Relaxed structures: I41/amd ScVO4(110) on P41212 TeO2(101)

3 cells of ScVO4(110) on 2 of TeO2(101), with [1-10] along [010]; the film is strained by −0.3% and −2.2% in the plane and +1.4% along its normal. The learned potential PET-MAD placed the film on the substrate, for up to three pairs of terminations. DFT then relaxed up to 6 Å on each side of the interface, with the rest of the substrate held and the rest of the film rigid, and the same atoms of each slab alone.

The interface (176 O, 24 Sc, 40 Te and 24 V atoms), relaxed in r2SCAN+rVV10:
264
Lattice="-9.5518 0 0 -4.7759 -8.9761 0 0 0 53.76" pbc="T T F"
O -10.459 -8.744 7.062
O -5.684 -8.744 7.062
Te -9.595 -1.51 7.163
Te -4.819 -1.51 7.163
O -8.831 -3.563 7.305
O -4.055 -3.563 7.305
O -10.3 -6.005 7.562
O -5.524 -6.005 7.562
Te -11.651 -7.28 7.892
Te -6.876 -7.28 7.892
O -6.179 -2.268 8.241
O -1.404 -2.268 8.241
O -8.517 -0.826 8.65
O -3.741 -0.826 8.65
Te -9.382 -4.583 8.786
Te -4.606 -4.583 8.786
O -7.988 -5.852 9.042
O -3.212 -5.852 9.042
O -11.215 -7.925 9.63
O -6.44 -7.925 9.63
O -7.931 -3.403 9.934
O -3.155 -3.403 9.934
Te -7.28 -1.658 9.924
Te -2.504 -1.658 9.924
Te -9.642 -7.581 11.073
Te -4.866 -7.581 11.073
O -8.893 -1.232 11.235
O -4.117 -1.232 11.235
O -10.198 -5.793 11.285
O -5.422 -5.793 11.285
O -10.7 -3.18 11.792
O -5.924 -3.18 11.792
Te -11.831 -4.686 12.095
Te -7.055 -4.686 12.095
O -10.784 -8.469 12.298
O -6.008 -8.469 12.298
O -13.172 -7.116 12.717
O -8.396 -7.116 12.717
Te -9.443 -1.923 12.921
Te -4.667 -1.923 12.921
O -8.319 -3.409 13.208
O -3.543 -3.409 13.208
O -7.82 -0.836 13.731
O -3.045 -0.836 13.731
O -11.283 -5.283 13.796
O -6.507 -5.283 13.796
Te -12.049 -8.02 13.932
Te -7.273 -8.02 13.932
Te -9.661 -5.024 15.127
Te -4.885 -5.024 15.127
O -13.671 -7.761 15.263
O -8.895 -7.761 15.263
O -10.208 -3.232 15.328
O -5.432 -3.232 15.328
O -5.931 -0.659 15.851
O -1.155 -0.659 15.851
Te -7.055 -2.145 16.138
Te -2.279 -2.145 16.138
O -10.784 -5.927 16.342
O -6.008 -5.927 16.342
O -8.396 -4.575 16.761
O -3.62 -4.575 16.761
Te -9.443 -8.358 16.964
Te -4.667 -8.358 16.964
O -8.319 -0.868 17.252
O -3.543 -0.868 17.252
O -12.596 -7.271 17.775
O -7.82 -7.271 17.775
O -6.507 -2.742 17.84
O -1.731 -2.742 17.84
Te -12.049 -5.479 17.975
Te -7.273 -5.479 17.975
Te -9.661 -2.483 19.171
Te -4.885 -2.483 19.171
O -8.895 -5.22 19.306
O -4.119 -5.22 19.306
O -5.432 -0.691 19.372
O -0.656 -0.691 19.372
O -10.707 -7.094 19.895
O -5.931 -7.094 19.895
Te -11.831 -8.58 20.182
Te -7.055 -8.58 20.182
O -10.784 -3.386 20.385
O -6.008 -3.386 20.385
O -8.396 -2.034 20.805
O -3.62 -2.034 20.805
Te -9.419 -5.8 21.039
Te -4.683 -5.793 21.029
O -13.122 -7.305 21.32
O -8.356 -7.345 21.311
O -7.78 -4.778 21.796
O -3.081 -4.713 21.839
O -6.476 -0.201 21.885
O -1.698 -0.214 21.86
Te -7.29 -2.98 22.021
Te -2.474 -2.942 22.013
Te -4.841 -8.777 23.099
Te -9.651 -8.79 23.171
O -8.94 -2.76 23.307
O -10.251 -7.051 23.371
O -5.518 -7.131 23.487
O -3.982 -2.613 23.516
O -10.784 -4.488 24.109
O -1.27 -0.91 24.234
O -5.912 -4.354 24.327
O -6.043 -0.744 24.402
Te -11.864 -6.037 24.52
O -8.441 -8.422 24.934
O -13.39 -8.608 24.968
Te -9.447 -3.281 25.039
O -8.466 -4.925 25.278
Te -4.473 -3.131 25.253
Te -6.701 -5.591 25.506
O -3.524 -4.719 25.594
O -7.694 -2.282 25.778
Te -2.213 -0.257 25.755
Te -7.234 -0.455 25.94
O -11.253 -6.77 26.073
O -2.778 -1.979 26.105
O -6.237 -4.661 27.065
O -10.105 -4.008 27.688
O -5.282 -0.879 27.779
O -8.915 -0.787 27.786
O -5.298 -7.073 27.89
O -8.633 -6.613 27.882
O -3.909 -3.449 28.032
V -9.517 -5.349 28.589
V -4.737 -8.423 28.743
Sc -5.059 -5.108 28.652
V -4.771 -2.22 28.762
Sc -9.545 -8.22 28.96
Sc -9.578 -2.432 28.954
O -10.592 -6.382 29.492
O -5.916 -3.241 29.571
O -1.108 -0.399 29.607
O -8.646 -4.364 29.708
O -13.187 -7.789 29.824
O -3.856 -1.313 29.851
O -3.413 -5.056 30.245
O -1.548 -2.8 30.246
O -8.089 -7.906 30.343
O -6.242 -5.697 30.268
O -10.895 -8.757 30.408
O -8.163 -1.933 30.355
V -2.486 -3.93 31.135
Sc -11.917 -6.855 31.178
V -7.119 -6.82 31.211
Sc -7.176 -3.839 31.181
V -7.162 -0.854 31.234
Sc -2.372 -0.874 31.218
O -11.042 -4.952 32.049
O -6.192 -7.914 32.112
O -3.346 -2.871 32.135
O -6.262 -1.968 32.133
O -8.048 -5.798 32.168
O -12.772 -8.812 32.269
O -10.442 -7.246 32.688
O -3.861 -6.454 32.683
O -5.706 -4.295 32.686
O -8.657 -3.476 32.685
O -0.91 -1.29 32.681
O -3.855 -0.483 32.706
V -9.558 -8.366 33.617
Sc -4.781 -8.365 33.612
Sc -9.557 -5.373 33.612
V -4.782 -5.374 33.617
V -9.558 -2.382 33.617
Sc -4.781 -2.381 33.612
O -8.615 -7.305 34.55
O -5.72 -6.435 34.552
O -3.839 -4.313 34.55
O -10.496 -3.443 34.552
O -8.615 -1.321 34.55
O -5.72 -0.451 34.552
O -6.226 -8.798 35.109
O -12.883 -7.932 35.103
O -11.002 -5.806 35.109
O -8.107 -4.94 35.103
O -6.226 -2.814 35.109
O -3.331 -1.948 35.103
V -11.945 -6.869 36.038
Sc -7.167 -6.87 36.044
V -7.169 -3.877 36.038
Sc -2.391 -3.879 36.044
Sc -7.167 -0.886 36.044
V -2.393 -0.885 36.038
O -8.094 -8.801 36.983
O -11.024 -7.932 36.984
O -3.318 -5.809 36.983
O -6.248 -4.94 36.984
O -8.094 -2.817 36.983
O -1.472 -1.948 36.984
O -5.706 -7.302 37.531
O -8.637 -6.435 37.524
O -10.482 -4.31 37.531
O -3.862 -3.443 37.524
O -5.706 -1.318 37.531
O -8.637 -0.451 37.524
Sc -9.557 -8.365 38.467
V -4.782 -8.366 38.473
V -9.558 -5.374 38.473
Sc -4.781 -5.373 38.467
Sc -9.557 -2.381 38.467
V -4.782 -2.382 38.473
O -13.391 -7.305 39.406
O -10.496 -6.435 39.407
O -8.615 -4.313 39.406
O -5.72 -3.443 39.407
O -3.839 -1.321 39.406
O -0.945 -0.451 39.407
O -11.002 -8.798 39.964
O -8.107 -7.932 39.959
O -6.226 -5.806 39.964
O -3.331 -4.94 39.959
O -11.002 -2.814 39.964
O -8.107 -1.948 39.959
Sc -11.943 -6.87 40.899
V -7.169 -6.869 40.893
Sc -7.167 -3.879 40.899
V -2.393 -3.877 40.893
V -7.169 -0.885 40.893
Sc -2.391 -0.886 40.899
O -12.86 -8.778 41.83
O -6.257 -7.953 41.831
O -8.084 -5.786 41.83
O -11.033 -4.961 41.831
O -3.308 -2.794 41.83
O -6.257 -1.969 41.831
O -10.479 -7.298 42.384
O -3.866 -6.438 42.376
O -5.703 -4.306 42.384
O -8.642 -3.446 42.376
O -0.927 -1.314 42.384
O -3.866 -0.454 42.376
V -9.558 -8.365 43.304
V -4.782 -5.373 43.304
V -9.558 -2.381 43.304
Sc -4.781 -8.364 43.363
Sc -9.557 -5.372 43.363
Sc -4.781 -2.38 43.363
O -8.609 -7.276 44.208
O -5.726 -6.463 44.211
O -3.833 -4.284 44.208
O -10.501 -3.471 44.211
O -8.609 -1.292 44.208
O -5.726 -0.479 44.211
O -6.143 -8.863 44.898
O -12.966 -7.863 44.887
O -10.919 -5.871 44.898
O -8.19 -4.871 44.887
O -6.143 -2.879 44.898
O -3.414 -1.879 44.887
Sc -7.169 -6.872 45.601
Sc -2.393 -3.88 45.601
Sc -7.169 -0.888 45.601
V -11.944 -6.872 45.878
V -7.168 -3.88 45.878
V -2.393 -0.888 45.878
O -7.856 -8.549 46.714
O -11.266 -8.192 46.715
O -3.08 -5.557 46.714
O -6.49 -5.2 46.715
O -7.856 -2.565 46.714
O -1.714 -2.208 46.715

The strained slab of I41/amd ScVO4(110) alone (96 O, 24 Sc and 24 V atoms), relaxed in r2SCAN+rVV10:
144
Lattice="-9.5518 0 0 -4.7759 -8.9761 0 0 0 32" pbc="T T F"
O -5.458 -7.047 6.549
O -5.458 -1.062 6.55
O -8.884 -6.711 6.555
O -10.234 -4.052 6.551
O -4.107 -3.72 6.554
O -8.88 -0.726 6.553
V -4.769 -8.365 7.386
V -9.546 -5.371 7.387
V -4.77 -2.381 7.386
Sc -9.536 -8.382 7.642
Sc -4.76 -5.391 7.643
Sc -9.537 -2.395 7.644
O -13.286 -7.366 8.358
O -10.573 -6.307 8.402
O -8.509 -4.375 8.359
O -5.796 -3.317 8.402
O -3.732 -1.383 8.357
O -1.018 -0.331 8.398
O -10.986 -8.746 9.051
O -8.112 -7.952 9.064
O -6.211 -5.755 9.051
O -3.339 -4.96 9.067
O -10.986 -2.764 9.053
O -8.113 -1.967 9.066
Sc -11.939 -6.853 9.912
Sc -7.163 -3.861 9.911
Sc -2.386 -0.869 9.911
V -7.159 -6.852 9.952
V -2.384 -3.86 9.954
V -7.159 -0.867 9.952
O -12.853 -8.777 10.88
O -6.245 -7.906 10.894
O -8.078 -5.786 10.88
O -11.024 -4.914 10.897
O -3.302 -2.793 10.88
O -6.246 -1.921 10.896
O -10.46 -7.258 11.427
O -3.861 -6.441 11.427
O -5.684 -4.266 11.427
O -8.637 -3.449 11.427
O -0.908 -1.274 11.427
O -3.86 -0.456 11.426
V -9.547 -8.344 12.362
Sc -4.77 -8.343 12.357
Sc -9.546 -5.351 12.357
V -4.771 -5.352 12.362
V -9.547 -2.36 12.362
Sc -4.77 -2.359 12.357
O -8.604 -7.284 13.296
O -5.71 -6.413 13.297
O -3.828 -4.292 13.296
O -10.486 -3.421 13.297
O -8.604 -1.3 13.296
O -5.71 -0.429 13.297
O -12.872 -7.91 13.848
O -8.096 -4.918 13.848
O -3.32 -1.926 13.848
O -6.215 -8.776 13.854
O -10.991 -5.784 13.854
O -6.215 -2.792 13.854
V -11.934 -6.848 14.783
Sc -7.156 -6.849 14.789
V -7.158 -3.856 14.783
Sc -2.381 -3.857 14.789
Sc -7.156 -0.865 14.789
V -2.382 -0.864 14.783
O -8.083 -8.779 15.728
O -11.013 -7.91 15.729
O -3.307 -5.787 15.728
O -6.237 -4.918 15.729
O -8.083 -2.795 15.728
O -1.461 -1.926 15.729
O -5.695 -7.281 16.276
O -8.627 -6.413 16.269
O -10.471 -4.289 16.276
O -3.851 -3.421 16.269
O -5.695 -1.297 16.276
O -8.627 -0.429 16.269
Sc -9.546 -8.343 17.212
V -4.771 -8.344 17.218
V -9.547 -5.352 17.218
Sc -4.77 -5.351 17.212
Sc -9.546 -2.359 17.212
V -4.771 -2.36 17.218
O -13.38 -7.284 18.151
O -10.486 -6.413 18.152
O -8.604 -4.292 18.151
O -5.71 -3.421 18.152
O -3.828 -1.3 18.151
O -0.934 -0.429 18.152
O -10.991 -8.776 18.709
O -8.096 -7.91 18.703
O -6.215 -5.784 18.709
O -3.32 -4.918 18.703
O -10.991 -2.792 18.709
O -8.096 -1.926 18.703
Sc -11.932 -6.849 19.644
V -7.158 -6.848 19.638
Sc -7.156 -3.857 19.644
V -2.382 -3.856 19.638
V -7.158 -0.864 19.638
Sc -2.381 -0.865 19.644
O -12.849 -8.756 20.575
O -6.247 -7.931 20.576
O -8.073 -5.764 20.575
O -11.023 -4.939 20.576
O -3.297 -2.772 20.575
O -6.247 -1.947 20.576
O -10.468 -7.276 21.129
O -3.856 -6.416 21.121
O -5.692 -4.284 21.129
O -8.631 -3.424 21.121
O -0.917 -1.292 21.129
O -3.856 -0.432 21.121
V -9.547 -8.344 22.049
V -4.771 -5.352 22.049
V -9.547 -2.36 22.049
Sc -4.77 -8.342 22.108
Sc -9.546 -5.35 22.108
Sc -4.77 -2.358 22.108
O -8.598 -7.254 22.953
O -5.715 -6.441 22.956
O -3.822 -4.262 22.953
O -10.491 -3.449 22.956
O -8.598 -1.27 22.953
O -5.715 -0.457 22.956
O -6.132 -8.841 23.643
O -12.955 -7.841 23.632
O -10.908 -5.85 23.643
O -8.179 -4.849 23.632
O -6.132 -2.857 23.643
O -3.403 -1.857 23.632
Sc -7.158 -6.85 24.346
Sc -2.382 -3.858 24.346
Sc -7.158 -0.866 24.346
V -11.934 -6.85 24.623
V -7.158 -3.858 24.623
V -2.382 -0.866 24.623
O -7.846 -8.527 25.459
O -11.255 -8.171 25.46
O -3.07 -5.535 25.459
O -6.479 -5.179 25.46
O -7.846 -2.543 25.459
O -1.704 -2.186 25.46
